Relaxed point defects in K4SbBi3O12 (R-3)

Each is one defect in a periodic cell, named by the atoms that it adds and removes. Nearby atoms may have rearranged, and its site needn't be the most stable one. Unless it was free, the lattice is the bulk crystal's, which may come from another functional.

One O vacancy (Bi12K16O47Sb4, charge +1, atomic moments summing to 0.8 μB), loosely relaxed in r2SCAN:
79
Lattice="-5.621 -9.7359 0 -11.2421 0 0 0 -6.4906 -12.1842" pbc="T T T"
K -14.001 -14.544 -11.835
K -5.566 -9.749 -11.766
K -8.39 -14.616 -11.727
K -11.36 -9.667 -11.693
O -6.044 -14.597 -10.443
O -6.757 -11.696 -10.366
O -9.079 -9.687 -10.353
O -3.942 -6.851 -10.366
O -9.386 -6.734 -10.391
O -11.877 -14.484 -10.317
O -9.662 -12.788 -10.324
O -15.205 -12.715 -10.338
O -12.237 -11.722 -10.291
O -3.314 -9.72 -10.306
O -6.744 -7.887 -10.312
O -12.306 -7.577 -10.15
Sb -10.992 -6.391 -9.41
Bi -14.006 -11.438 -9.169
Bi -8.526 -11.394 -9.231
Bi -5.654 -6.441 -9.214
Sb -11.252 -13.007 -9.094
Bi -5.666 -12.975 -9.07
Bi -8.408 -8.152 -9.04
Bi -2.868 -8.15 -8.981
O -10.286 -7.696 -8.078
O -12.884 -12.784 -7.97
O -10.213 -11.715 -7.988
O -5.012 -4.81 -8.002
O -7.418 -12.709 -7.944
O -7.938 -9.825 -7.868
O -7.359 -6.732 -7.913
O -10.974 -5.084 -7.939
O -4.447 -11.799 -7.839
O -13.506 -9.879 -7.804
O -4.616 -7.684 -7.815
K -11.156 -9.766 -6.561
K -8.57 -4.803 -6.56
K -5.604 -9.774 -6.49
K -2.854 -4.915 -6.53
K -13.956 -11.39 -5.571
K -8.458 -11.413 -5.606
K -5.724 -6.415 -5.609
K -11.173 -6.51 -5.507
O -11.722 -11.406 -4.258
O -9.544 -9.383 -4.309
O -12.346 -8.533 -4.327
O -3.378 -6.494 -4.329
O -8.896 -6.411 -4.28
O -12.425 -4.53 -4.288
O -9.561 -3.568 -4.278
O -3.986 -3.589 -4.261
O -6.277 -11.21 -4.162
O -15.267 -9.584 -4.189
O -6.569 -8.441 -4.181
O -6.724 -4.455 -4.242
Bi -14.075 -8.174 -3.161
Bi -8.362 -8.095 -3.114
Bi -11.276 -3.193 -3.099
Sb -5.6 -3.239 -3.136
Bi -11.193 -9.775 -2.989
Sb -5.618 -9.729 -2.954
Bi -2.852 -4.882 -2.992
Bi -8.396 -4.794 -2.954
O -4.52 -8.464 -1.875
O -13.499 -6.557 -1.861
O -4.645 -4.541 -1.921
O -7.187 -3.415 -1.896
O -4.953 -1.763 -1.918
O -12.936 -9.433 -1.844
O -7.24 -9.398 -1.839
O -10.041 -8.442 -1.819
O -7.872 -6.48 -1.785
O -10.121 -4.428 -1.777
O -1.696 -3.561 -1.799
O -10.717 -1.554 -1.83
K -11.205 -6.461 -0.496
K -5.59 -6.514 -0.503
K -8.461 -1.637 -0.479
K -2.805 -1.557 -0.472

One Bi vacancy (Bi11K16O48Sb4, charge -5), relaxed in r2SCAN:
79
Lattice="-5.621 -9.7359 0 -11.2421 0 0 0 -6.4906 -12.1842" pbc="T T T"
K -13.864 -14.815 -11.588
K -8.529 -14.744 -11.603
K -11.284 -9.646 -11.641
K -5.627 -9.451 -11.566
O -7.038 -7.704 -10.454
O -3.936 -7.051 -10.54
O -15.117 -12.757 -10.372
O -6.645 -11.687 -10.37
O -9.057 -9.73 -10.366
O -3.328 -9.74 -10.438
O -12.378 -7.732 -10.357
O -9.682 -6.783 -10.377
O -6.211 -14.624 -10.338
O -11.79 -14.312 -10.344
O -9.564 -12.816 -10.271
O -12.122 -11.645 -10.273
Bi -13.956 -11.315 -9.27
Sb -11.263 -6.516 -9.275
Bi -8.458 -11.385 -9.245
Bi -5.567 -13.024 -9.074
Sb -11.231 -13.057 -9.023
Bi -8.393 -8.034 -9.012
Bi -2.928 -7.96 -9.05
O -10.354 -7.851 -8.096
O -10.511 -5.016 -8.055
O -12.918 -12.577 -7.959
O -10.167 -11.683 -7.99
O -13.401 -9.706 -8.001
O -1.555 -6.584 -8.048
O -7.327 -12.752 -7.936
O -4.457 -11.62 -7.949
O -7.91 -9.886 -7.916
O -5.245 -4.599 -7.658
O -4.121 -7.702 -7.445
O -7.615 -7.176 -7.366
K -5.685 -9.549 -6.669
K -2.974 -5.021 -6.654
K -8.24 -4.84 -6.67
K -11.201 -9.772 -6.649
K -5.673 -6.446 -5.868
K -8.447 -11.466 -5.75
K -14.022 -11.282 -5.761
K -11.186 -6.497 -5.789
O -9.544 -9.455 -4.311
O -12.349 -8.501 -4.308
O -3.449 -6.487 -4.259
O -8.995 -6.401 -4.254
O -12.417 -4.576 -4.294
O -9.486 -3.517 -4.292
O -11.812 -11.448 -4.23
O -6.296 -11.203 -4.218
O -15.279 -9.602 -4.186
O -6.558 -8.405 -4.185
O -6.64 -4.544 -4.188
O -3.957 -3.519 -4.191
Bi -11.256 -3.201 -3.154
Bi -14.101 -8.182 -3.129
Bi -8.386 -8.098 -3.142
Sb -5.594 -3.248 -3.097
Bi -11.219 -9.786 -3.001
Sb -5.646 -9.734 -2.99
Bi -2.853 -4.894 -2.965
Bi -8.373 -4.807 -2.96
O -12.978 -9.494 -1.851
O -7.289 -9.46 -1.895
O -4.577 -8.479 -1.873
O -10.087 -8.402 -1.858
O -4.648 -4.533 -1.867
O -7.192 -3.391 -1.884
O -4.932 -1.756 -1.92
O -10.726 -1.554 -1.879
O -13.506 -6.588 -1.811
O -7.833 -6.509 -1.797
O -10.113 -4.439 -1.804
O -1.65 -3.588 -1.809
K -5.561 -6.528 -0.37
K -11.209 -6.432 -0.369
K -8.561 -1.67 -0.383
K -2.74 -1.643 -0.417

One Bi vacancy (Bi11K16O48Sb4, charge -3, atomic moments summing to 1.7 μB), loosely relaxed in r2SCAN:
79
Lattice="-5.621 -9.7359 0 -11.2421 0 0 0 -6.4906 -12.1842" pbc="T T T"
K -13.875 -14.813 -11.567
K -8.53 -14.741 -11.578
K -11.271 -9.619 -11.618
K -5.617 -9.512 -11.593
O -7.011 -7.68 -10.471
O -4.016 -7.071 -10.511
O -15.106 -12.757 -10.365
O -6.63 -11.695 -10.368
O -8.973 -9.695 -10.379
O -3.321 -9.725 -10.416
O -12.455 -7.68 -10.377
O -9.694 -6.838 -10.389
O -6.2 -14.625 -10.346
O -9.583 -12.753 -10.29
O -12.153 -11.667 -10.306
O -11.783 -14.347 -10.235
Bi -13.973 -11.317 -9.258
Sb -11.276 -6.511 -9.28
Bi -8.415 -11.379 -9.242
Bi -5.557 -13.035 -9.07
Sb -11.219 -12.951 -9.025
Bi -8.431 -8.048 -8.99
Bi -2.912 -7.992 -9.007
O -10.381 -7.86 -8.099
O -10.504 -5.034 -8.066
O -10.13 -11.666 -7.971
O -13.385 -9.724 -7.985
O -1.561 -6.591 -8.041
O -7.321 -12.749 -7.94
O -12.882 -12.54 -7.944
O -4.449 -11.637 -7.939
O -7.912 -9.873 -7.905
O -5.235 -4.649 -7.813
O -4.169 -7.698 -7.482
O -7.569 -7.129 -7.441
K -5.682 -9.569 -6.652
K -2.986 -5.009 -6.67
K -8.248 -4.815 -6.686
K -11.2 -9.775 -6.607
K -11.192 -6.492 -5.783
K -5.68 -6.452 -5.85
K -8.426 -11.456 -5.727
K -14.033 -11.284 -5.74
O -9.545 -9.458 -4.292
O -12.347 -8.492 -4.289
O -3.44 -6.485 -4.264
O -8.984 -6.421 -4.259
O -12.415 -4.565 -4.295
O -9.495 -3.531 -4.29
O -11.814 -11.439 -4.228
O -6.268 -11.219 -4.214
O -15.269 -9.579 -4.18
O -6.573 -8.418 -4.18
O -6.658 -4.545 -4.199
O -3.964 -3.532 -4.207
Bi -14.097 -8.172 -3.12
Bi -8.387 -8.109 -3.126
Sb -5.603 -3.253 -3.106
Bi -11.254 -3.207 -3.148
Bi -11.224 -9.786 -2.993
Sb -5.639 -9.737 -2.984
Bi -2.851 -4.886 -2.977
Bi -8.382 -4.824 -2.971
O -7.287 -9.464 -1.887
O -4.563 -8.481 -1.866
O -4.634 -4.528 -1.878
O -7.204 -3.422 -1.893
O -4.958 -1.758 -1.919
O -10.719 -1.569 -1.878
O -12.972 -9.474 -1.836
O -10.083 -8.42 -1.841
O -13.509 -6.572 -1.816
O -7.844 -6.512 -1.796
O -10.118 -4.452 -1.812
O -1.653 -3.581 -1.817
K -5.561 -6.523 -0.383
K -11.216 -6.445 -0.391
K -8.545 -1.667 -0.428
K -2.769 -1.651 -0.434

One Bi vacancy (Bi11K16O48Sb4, charge -1, atomic moments summing to 3.3 μB), loosely relaxed in r2SCAN:
79
Lattice="-5.621 -9.7359 0 -11.2421 0 0 0 -6.4906 -12.1842" pbc="T T T"
K -14.005 -14.701 -11.66
K -8.436 -14.587 -11.67
K -11.225 -9.664 -11.689
K -5.547 -9.735 -11.715
O -6.136 -14.626 -10.356
O -15.149 -12.657 -10.388
O -9.634 -12.702 -10.351
O -6.687 -11.714 -10.363
O -3.278 -9.649 -10.374
O -6.91 -7.998 -10.363
O -12.359 -7.67 -10.39
O -3.902 -6.867 -10.401
O -11.84 -14.371 -10.335
O -12.187 -11.634 -10.29
O -8.957 -9.664 -10.33
O -9.579 -6.805 -10.281
Sb -11.22 -6.464 -9.251
Bi -8.451 -11.404 -9.213
Bi -13.982 -11.329 -9.22
Sb -11.24 -13.001 -9.101
Bi -5.573 -13.008 -9.07
Bi -2.757 -8.024 -9.054
Bi -8.473 -8.096 -8.895
O -1.589 -6.58 -8.055
O -12.866 -12.602 -7.956
O -10.425 -7.843 -8.038
O -10.542 -4.999 -8.025
O -5.158 -4.814 -8.025
O -7.32 -12.736 -7.929
O -10.146 -11.805 -7.949
O -4.439 -11.625 -7.928
O -13.46 -9.696 -7.886
O -8.03 -9.908 -7.815
O -4.273 -7.689 -7.626
O -7.459 -7.119 -7.498
K -11.169 -9.851 -6.561
K -5.738 -9.626 -6.604
K -2.985 -4.921 -6.645
K -8.303 -4.847 -6.643
K -5.691 -6.415 -5.755
K -8.428 -11.484 -5.651
K -14.024 -11.337 -5.672
K -11.24 -6.477 -5.71
O -9.533 -9.465 -4.281
O -12.329 -8.504 -4.289
O -3.405 -6.487 -4.296
O -8.989 -6.425 -4.262
O -12.449 -4.519 -4.307
O -9.536 -3.548 -4.295
O -11.807 -11.425 -4.22
O -6.259 -11.195 -4.214
O -15.264 -9.548 -4.207
O -6.563 -8.403 -4.183
O -6.707 -4.513 -4.216
O -4.013 -3.568 -4.234
Bi -14.074 -8.165 -3.132
Bi -8.377 -8.105 -3.131
Sb -5.629 -3.253 -3.11
Bi -11.275 -3.189 -3.143
Bi -11.209 -9.787 -2.977
Sb -5.619 -9.722 -2.986
Bi -2.869 -4.877 -2.99
Bi -8.413 -4.817 -2.971
O -7.249 -9.419 -1.874
O -4.526 -8.486 -1.866
O -4.658 -4.545 -1.898
O -7.224 -3.428 -1.889
O -4.97 -1.774 -1.903
O -10.708 -1.559 -1.878
O -12.949 -9.441 -1.822
O -10.049 -8.447 -1.821
O -13.53 -6.55 -1.824
O -7.864 -6.496 -1.799
O -10.148 -4.448 -1.815
O -1.689 -3.554 -1.825
K -11.237 -6.468 -0.462
K -2.768 -1.577 -0.487
K -5.582 -6.548 -0.445
K -8.505 -1.628 -0.43

One Bi vacancy (Bi11K16O48Sb4, charge -2, atomic moments summing to 2.5 μB), loosely relaxed in r2SCAN:
79
Lattice="-5.621 -9.7359 0 -11.2421 0 0 0 -6.4906 -12.1842" pbc="T T T"
K -11.217 -9.701 -11.667
K -5.542 -9.652 -11.689
K -13.874 -14.733 -11.59
K -8.53 -14.715 -11.555
O -3.227 -9.754 -10.506
O -4.016 -7.049 -10.507
O -15.121 -12.749 -10.354
O -6.645 -11.714 -10.372
O -8.894 -9.619 -10.354
O -6.941 -7.913 -10.422
O -12.276 -7.716 -10.417
O -6.155 -14.646 -10.348
O -9.615 -12.696 -10.319
O -12.177 -11.665 -10.293
O -9.544 -6.759 -10.252
O -11.809 -14.386 -10.159
Sb -11.225 -6.503 -9.254
Bi -8.411 -11.373 -9.238
Bi -13.994 -11.319 -9.248
Bi -2.834 -7.985 -9.21
Bi -5.569 -13.042 -9.064
Sb -11.227 -12.938 -9.03
Bi -8.431 -8.054 -8.882
O -1.601 -6.615 -8.107
O -10.134 -11.651 -7.983
O -13.55 -9.626 -7.97
O -10.391 -7.863 -8.038
O -10.552 -5.026 -8.006
O -7.337 -12.748 -7.946
O -12.858 -12.471 -7.9
O -4.462 -11.631 -7.94
O -7.93 -9.887 -7.856
O -5.203 -4.654 -7.829
O -4.205 -7.694 -7.562
O -7.473 -7.116 -7.426
K -2.945 -4.988 -6.66
K -8.256 -4.804 -6.696
K -11.296 -9.805 -6.61
K -5.697 -9.615 -6.603
K -5.686 -6.402 -5.768
K -8.468 -11.464 -5.701
K -14.06 -11.313 -5.701
K -11.214 -6.495 -5.745
O -9.548 -9.444 -4.301
O -12.351 -8.502 -4.29
O -3.427 -6.499 -4.277
O -8.997 -6.417 -4.256
O -12.447 -4.552 -4.306
O -9.531 -3.539 -4.295
O -11.818 -11.432 -4.237
O -6.28 -11.206 -4.219
O -15.273 -9.56 -4.194
O -6.569 -8.402 -4.179
O -6.704 -4.521 -4.21
O -4.003 -3.565 -4.228
Bi -11.281 -3.203 -3.155
Bi -14.088 -8.173 -3.116
Bi -8.386 -8.099 -3.129
Sb -5.628 -3.253 -3.116
Bi -11.214 -9.79 -2.998
Sb -5.637 -9.731 -2.989
Bi -2.874 -4.89 -2.985
Bi -8.413 -4.814 -2.968
O -7.269 -9.43 -1.884
O -4.541 -8.503 -1.857
O -4.668 -4.552 -1.899
O -7.231 -3.41 -1.898
O -4.957 -1.77 -1.931
O -10.724 -1.572 -1.889
O -12.951 -9.457 -1.827
O -10.071 -8.438 -1.836
O -13.52 -6.562 -1.816
O -7.864 -6.496 -1.796
O -10.154 -4.459 -1.819
O -1.684 -3.575 -1.832
K -2.744 -1.6 -0.483
K -5.583 -6.567 -0.402
K -11.219 -6.476 -0.402
K -8.542 -1.617 -0.427

One Sb vacancy (Bi12K16O48Sb3, charge -5), relaxed in r2SCAN:
79
Lattice="-5.621 -9.7359 0 -11.2421 0 0 0 -6.4906 -12.1842" pbc="T T T"
K -14.363 -14.881 -11.497
K -8.017 -14.739 -11.491
K -5.629 -9.74 -11.53
K -11.316 -9.321 -11.499
O -9.691 -7.288 -10.555
O -5.684 -14.5 -10.538
O -9.016 -9.936 -10.455
O -6.932 -7.775 -10.45
O -1.457 -7.435 -10.538
O -4.091 -6.679 -10.452
O -14.978 -12.586 -10.447
O -6.659 -11.861 -10.442
O -3.281 -9.579 -10.438
O -12.047 -14.384 -10.246
O -9.615 -12.976 -10.242
O -12.053 -11.572 -10.24
Bi -8.364 -11.501 -9.279
Bi -13.958 -11.228 -9.281
Bi -5.781 -6.472 -9.288
Bi -5.439 -13.152 -9.053
Bi -8.664 -8.179 -9.063
Bi -2.756 -7.877 -9.056
Sb -11.238 -12.978 -9.043
O -4.448 -11.493 -8.08
O -7.724 -9.865 -8.082
O -4.697 -7.855 -8.094
O -7.28 -12.711 -7.951
O -13.451 -9.685 -7.951
O -7.377 -6.794 -7.963
O -12.845 -12.567 -7.936
O -10.077 -11.796 -7.934
O -5.174 -4.845 -7.942
O -9.961 -8.11 -7.539
O -2.061 -6.792 -7.524
O -10.48 -4.578 -7.528
K -5.621 -9.741 -6.659
K -11.322 -9.918 -6.552
K -8.231 -4.845 -6.545
K -2.927 -4.699 -6.547
K -11.248 -6.499 -6.009
K -14.116 -11.35 -5.779
K -8.396 -11.295 -5.778
K -5.59 -6.553 -5.785
O -6.208 -11.24 -4.256
O -15.273 -9.493 -4.257
O -12.361 -8.46 -4.264
O -6.635 -8.479 -4.257
O -8.984 -6.465 -4.26
O -12.383 -4.551 -4.258
O -11.916 -11.45 -4.183
O -9.597 -9.532 -4.24
O -3.464 -6.395 -4.241
O -6.604 -4.597 -4.181
O -9.423 -3.53 -4.235
O -3.953 -3.421 -4.179
Bi -8.421 -8.166 -3.12
Bi -14.113 -8.099 -3.123
Bi -11.198 -3.204 -3.121
Sb -5.619 -3.243 -3.097
Bi -11.294 -9.772 -2.952
Sb -5.625 -9.735 -3.047
Bi -8.37 -4.888 -2.952
Bi -2.817 -4.806 -2.952
O -7.268 -9.532 -1.942
O -4.628 -8.414 -1.942
O -4.59 -4.446 -1.856
O -7.175 -3.529 -1.858
O -5.094 -1.75 -1.856
O -10.601 -1.521 -1.939
O -13.048 -9.422 -1.808
O -10.089 -8.451 -1.801
O -7.805 -6.584 -1.804
O -13.528 -6.514 -1.799
O -10.112 -4.496 -1.795
O -1.632 -3.468 -1.804
K -5.487 -6.418 -0.439
K -8.432 -1.768 -0.445
K -2.937 -1.552 -0.437
K -11.239 -6.484 -0.318

One Sb vacancy (Bi12K16O48Sb3, charge -3, atomic moments summing to 1.7 μB), loosely relaxed in r2SCAN:
79
Lattice="-5.621 -9.7359 0 -11.2421 0 0 0 -6.4906 -12.1842" pbc="T T T"
K -14.282 -14.817 -11.574
K -8.094 -14.687 -11.533
K -11.348 -9.394 -11.522
K -5.589 -9.725 -11.421
O -5.694 -14.628 -10.543
O -15.049 -12.573 -10.484
O -6.684 -11.954 -10.471
O -3.098 -9.526 -10.488
O -7.058 -7.692 -10.478
O -1.356 -7.358 -10.501
O -9.737 -7.19 -10.543
O -4.071 -6.746 -10.464
O -9.014 -9.872 -10.424
O -12.008 -14.4 -10.28
O -9.624 -12.935 -10.271
O -12.082 -11.609 -10.272
Bi -8.37 -11.508 -9.284
Bi -13.953 -11.248 -9.298
Bi -5.78 -6.462 -9.302
Bi -5.455 -13.161 -9.059
Sb -11.236 -12.984 -9.058
Bi -8.627 -8.197 -9.011
Bi -2.777 -7.896 -9.028
O -4.756 -7.925 -8.16
O -4.468 -11.463 -8.14
O -7.673 -9.888 -8.096
O -7.282 -12.725 -7.961
O -12.859 -12.593 -7.964
O -10.086 -11.783 -7.955
O -13.463 -9.697 -7.955
O -7.375 -6.789 -7.957
O -5.142 -4.855 -7.97
O -10.026 -8.131 -7.606
O -10.457 -4.589 -7.564
O -2.112 -6.77 -7.528
K -5.605 -9.769 -6.617
K -11.339 -9.934 -6.523
K -8.228 -4.841 -6.51
K -2.927 -4.674 -6.508
K -11.257 -6.498 -6.017
K -14.116 -11.362 -5.779
K -8.401 -11.298 -5.771
K -5.561 -6.557 -5.79
O -12.343 -8.464 -4.255
O -11.901 -11.452 -4.165
O -6.221 -11.238 -4.231
O -15.267 -9.5 -4.244
O -9.589 -9.524 -4.233
O -6.639 -8.462 -4.248
O -9.01 -6.448 -4.243
O -3.447 -6.404 -4.232
O -12.372 -4.56 -4.234
O -6.613 -4.598 -4.159
O -9.431 -3.516 -4.212
O -3.944 -3.439 -4.159
Bi -14.099 -8.111 -3.125
Bi -8.423 -8.148 -3.121
Sb -5.61 -3.252 -3.071
Bi -11.209 -3.196 -3.101
Sb -5.628 -9.723 -3.032
Bi -11.281 -9.782 -2.942
Bi -8.373 -4.872 -2.935
Bi -2.814 -4.818 -2.935
O -7.263 -9.477 -1.922
O -4.598 -8.421 -1.933
O -10.648 -1.518 -1.906
O -13.034 -9.43 -1.807
O -10.08 -8.462 -1.792
O -7.833 -6.568 -1.793
O -13.522 -6.527 -1.794
O -10.1 -4.459 -1.767
O -4.575 -4.455 -1.83
O -7.169 -3.538 -1.831
O -1.636 -3.484 -1.786
O -5.081 -1.748 -1.838
K -5.512 -6.449 -0.467
K -8.466 -1.772 -0.48
K -2.897 -1.511 -0.474
K -11.229 -6.478 -0.35

One Sb vacancy (Bi12K16O48Sb3, charge -1, atomic moments summing to 3.3 μB), loosely relaxed in r2SCAN:
79
Lattice="-5.621 -9.7359 0 -11.2421 0 0 0 -6.4906 -12.1842" pbc="T T T"
K -8.287 -14.625 -11.717
K -5.634 -9.765 -11.656
K -11.236 -9.574 -11.669
K -14.259 -14.819 -11.58
O -5.991 -14.521 -10.516
O -8.913 -9.818 -10.478
O -6.815 -7.708 -10.465
O -1.218 -7.596 -10.489
O -6.684 -11.891 -10.387
O -3.272 -9.643 -10.398
O -9.793 -7.125 -10.378
O -3.901 -6.776 -10.41
O -11.93 -14.429 -10.294
O -9.636 -12.847 -10.297
O -15.146 -12.676 -10.334
O -12.167 -11.639 -10.281
Bi -8.443 -11.429 -9.257
Bi -5.629 -6.418 -9.262
Bi -13.982 -11.342 -9.226
Bi -8.509 -8.107 -9.159
Sb -11.238 -12.968 -9.076
Bi -2.72 -8.023 -9.071
Bi -5.577 -13.087 -8.962
O -12.868 -12.681 -7.961
O -10.172 -11.675 -7.998
O -7.878 -9.756 -7.994
O -4.495 -7.704 -7.953
O -7.27 -6.797 -7.978
O -5.029 -4.796 -7.989
O -7.364 -12.596 -7.887
O -4.411 -11.654 -7.903
O -13.493 -9.749 -7.905
O -12.862 -6.942 -7.651
O -10.911 -4.867 -7.668
O -9.925 -7.832 -7.56
K -5.613 -9.696 -6.612
K -8.507 -4.887 -6.648
K -2.765 -4.857 -6.585
K -11.296 -9.79 -6.535
K -14.024 -11.376 -5.664
K -8.458 -11.362 -5.687
K -5.659 -6.425 -5.697
K -11.229 -6.483 -5.619
O -9.591 -9.44 -4.282
O -12.361 -8.477 -4.251
O -8.921 -6.444 -4.297
O -3.422 -6.449 -4.271
O -12.432 -4.543 -4.264
O -9.512 -3.577 -4.292
O -11.831 -11.399 -4.199
O -6.24 -11.236 -4.24
O -15.258 -9.534 -4.22
O -6.594 -8.458 -4.241
O -6.676 -4.503 -4.222
O -3.979 -3.5 -4.208
Bi -14.109 -8.134 -3.109
Bi -8.381 -8.131 -3.143
Bi -11.245 -3.208 -3.133
Sb -5.623 -3.224 -3.109
Sb -5.626 -9.747 -3.025
Bi -8.385 -4.842 -2.976
Bi -2.86 -4.841 -2.962
Bi -11.246 -9.759 -2.946
O -7.269 -9.482 -1.923
O -4.588 -8.472 -1.895
O -4.631 -4.469 -1.872
O -7.207 -3.466 -1.884
O -5.036 -1.742 -1.866
O -10.664 -1.56 -1.913
O -12.981 -9.395 -1.785
O -10.049 -8.428 -1.813
O -13.591 -6.529 -1.782
O -7.808 -6.531 -1.83
O -10.126 -4.491 -1.819
O -1.658 -3.534 -1.803
K -5.51 -6.461 -0.496
K -8.47 -1.675 -0.489
K -2.844 -1.584 -0.489
K -11.286 -6.487 -0.418

One Sb vacancy (Bi12K16O48Sb3, charge -4, atomic moments summing to 0.8 μB), loosely relaxed in r2SCAN:
79
Lattice="-5.621 -9.7359 0 -11.2421 0 0 0 -6.4906 -12.1842" pbc="T T T"
K -11.302 -9.398 -11.555
K -14.347 -14.853 -11.516
K -8.075 -14.711 -11.539
K -5.607 -9.727 -11.508
O -1.389 -7.421 -10.557
O -9.758 -7.272 -10.556
O -5.714 -14.525 -10.549
O -15.021 -12.551 -10.461
O -6.995 -7.735 -10.456
O -6.659 -11.889 -10.438
O -9.001 -9.913 -10.444
O -3.178 -9.525 -10.448
O -4.064 -6.73 -10.441
O -12.027 -14.402 -10.254
O -12.067 -11.59 -10.25
O -9.616 -12.962 -10.247
Bi -8.37 -11.502 -9.268
Bi -13.947 -11.231 -9.274
Bi -5.781 -6.475 -9.276
Bi -5.443 -13.129 -9.04
Sb -11.237 -12.986 -9.046
Bi -8.665 -8.192 -9.035
Bi -2.772 -7.884 -9.013
O -4.437 -11.474 -8.079
O -7.728 -9.874 -8.065
O -4.708 -7.857 -8.075
O -7.383 -6.806 -7.955
O -7.277 -12.713 -7.945
O -12.848 -12.573 -7.946
O -10.081 -11.8 -7.938
O -13.442 -9.68 -7.943
O -5.172 -4.854 -7.947
O -10.032 -8.1 -7.603
O -2.002 -6.728 -7.61
O -10.459 -4.62 -7.603
K -5.626 -9.747 -6.624
K -11.308 -9.928 -6.529
K -8.237 -4.839 -6.536
K -2.935 -4.705 -6.532
K -11.242 -6.487 -5.996
K -14.105 -11.348 -5.754
K -8.396 -11.313 -5.751
K -5.606 -6.547 -5.756
O -12.355 -8.46 -4.261
O -8.982 -6.463 -4.264
O -12.388 -4.553 -4.259
O -11.91 -11.45 -4.172
O -6.208 -11.239 -4.248
O -15.27 -9.495 -4.247
O -9.594 -9.532 -4.237
O -6.633 -8.48 -4.25
O -3.462 -6.403 -4.241
O -6.609 -4.59 -4.176
O -9.429 -3.532 -4.238
O -3.957 -3.43 -4.172
Bi -8.421 -8.161 -3.121
Bi -14.107 -8.102 -3.118
Bi -11.203 -3.208 -3.122
Sb -5.619 -3.246 -3.085
Sb -5.622 -9.735 -3.039
Bi -8.373 -4.884 -2.952
Bi -2.819 -4.814 -2.95
Bi -11.289 -9.771 -2.947
O -7.262 -9.515 -1.93
O -4.617 -8.425 -1.928
O -10.616 -1.527 -1.928
O -13.039 -9.418 -1.797
O -10.08 -8.46 -1.79
O -7.815 -6.579 -1.801
O -13.536 -6.516 -1.789
O -10.111 -4.491 -1.79
O -4.586 -4.443 -1.843
O -7.174 -3.537 -1.844
O -1.634 -3.478 -1.801
O -5.098 -1.75 -1.842
K -5.502 -6.423 -0.472
K -8.441 -1.762 -0.478
K -2.919 -1.546 -0.491
K -11.241 -6.491 -0.345

One Sb vacancy (Bi12K16O48Sb3, charge -2, atomic moments summing to 2.4 μB), loosely relaxed in r2SCAN:
79
Lattice="-5.621 -9.7359 0 -11.2421 0 0 0 -6.4906 -12.1842" pbc="T T T"
K -14.27 -14.714 -11.626
K -8.124 -14.7 -11.557
K -5.552 -9.685 -11.57
K -11.3 -9.457 -11.591
O -9.609 -7.127 -10.567
O -5.749 -14.597 -10.474
O -15.092 -12.473 -10.516
O -6.734 -11.776 -10.484
O -1.36 -7.481 -10.515
O -9.05 -9.808 -10.376
O -3.125 -9.527 -10.419
O -6.996 -7.749 -10.409
O -4.044 -6.766 -10.404
O -12.007 -14.418 -10.267
O -9.63 -12.908 -10.271
O -12.1 -11.611 -10.258
Bi -8.434 -11.451 -9.267
Bi -13.948 -11.279 -9.259
Bi -5.757 -6.454 -9.26
Bi -5.546 -13.063 -9.196
Sb -11.239 -12.994 -9.059
Bi -8.597 -8.159 -8.979
Bi -2.802 -7.933 -8.971
O -7.297 -12.702 -8.003
O -12.873 -12.64 -7.968
O -4.439 -11.683 -8.018
O -7.78 -9.873 -7.987
O -4.716 -7.863 -8.035
O -5.114 -4.842 -7.96
O -10.128 -11.764 -7.95
O -13.538 -9.746 -7.882
O -7.333 -6.781 -7.907
O -10.094 -7.899 -7.71
O -1.921 -6.797 -7.613
O -10.617 -4.647 -7.61
K -11.281 -9.811 -6.583
K -5.591 -9.81 -6.602
K -2.868 -4.743 -6.552
K -8.299 -4.854 -6.529
K -11.275 -6.539 -5.833
K -14.026 -11.357 -5.702
K -8.417 -11.356 -5.724
K -5.595 -6.529 -5.726
O -9.587 -9.496 -4.267
O -12.353 -8.498 -4.263
O -8.985 -6.456 -4.268
O -3.41 -6.432 -4.256
O -9.464 -3.544 -4.254
O -11.843 -11.447 -4.198
O -6.228 -11.246 -4.221
O -15.263 -9.52 -4.229
O -6.626 -8.477 -4.243
O -12.377 -4.558 -4.245
O -6.636 -4.574 -4.197
O -3.944 -3.487 -4.189
Bi -8.41 -8.153 -3.129
Bi -14.095 -8.129 -3.118
Sb -5.602 -3.259 -3.102
Bi -11.215 -3.203 -3.103
Bi -11.26 -9.788 -2.956
Sb -5.624 -9.736 -3.021
Bi -8.379 -4.868 -2.961
Bi -2.816 -4.842 -2.949
O -7.261 -9.481 -1.916
O -4.594 -8.431 -1.923
O -4.588 -4.478 -1.862
O -7.171 -3.525 -1.87
O -5.063 -1.762 -1.86
O -10.64 -1.535 -1.901
O -13.009 -9.436 -1.809
O -10.064 -8.474 -1.8
O -7.841 -6.563 -1.814
O -13.523 -6.538 -1.795
O -10.097 -4.465 -1.782
O -1.642 -3.508 -1.791
K -5.556 -6.449 -0.494
K -8.435 -1.764 -0.487
K -2.892 -1.533 -0.494
K -11.22 -6.489 -0.373
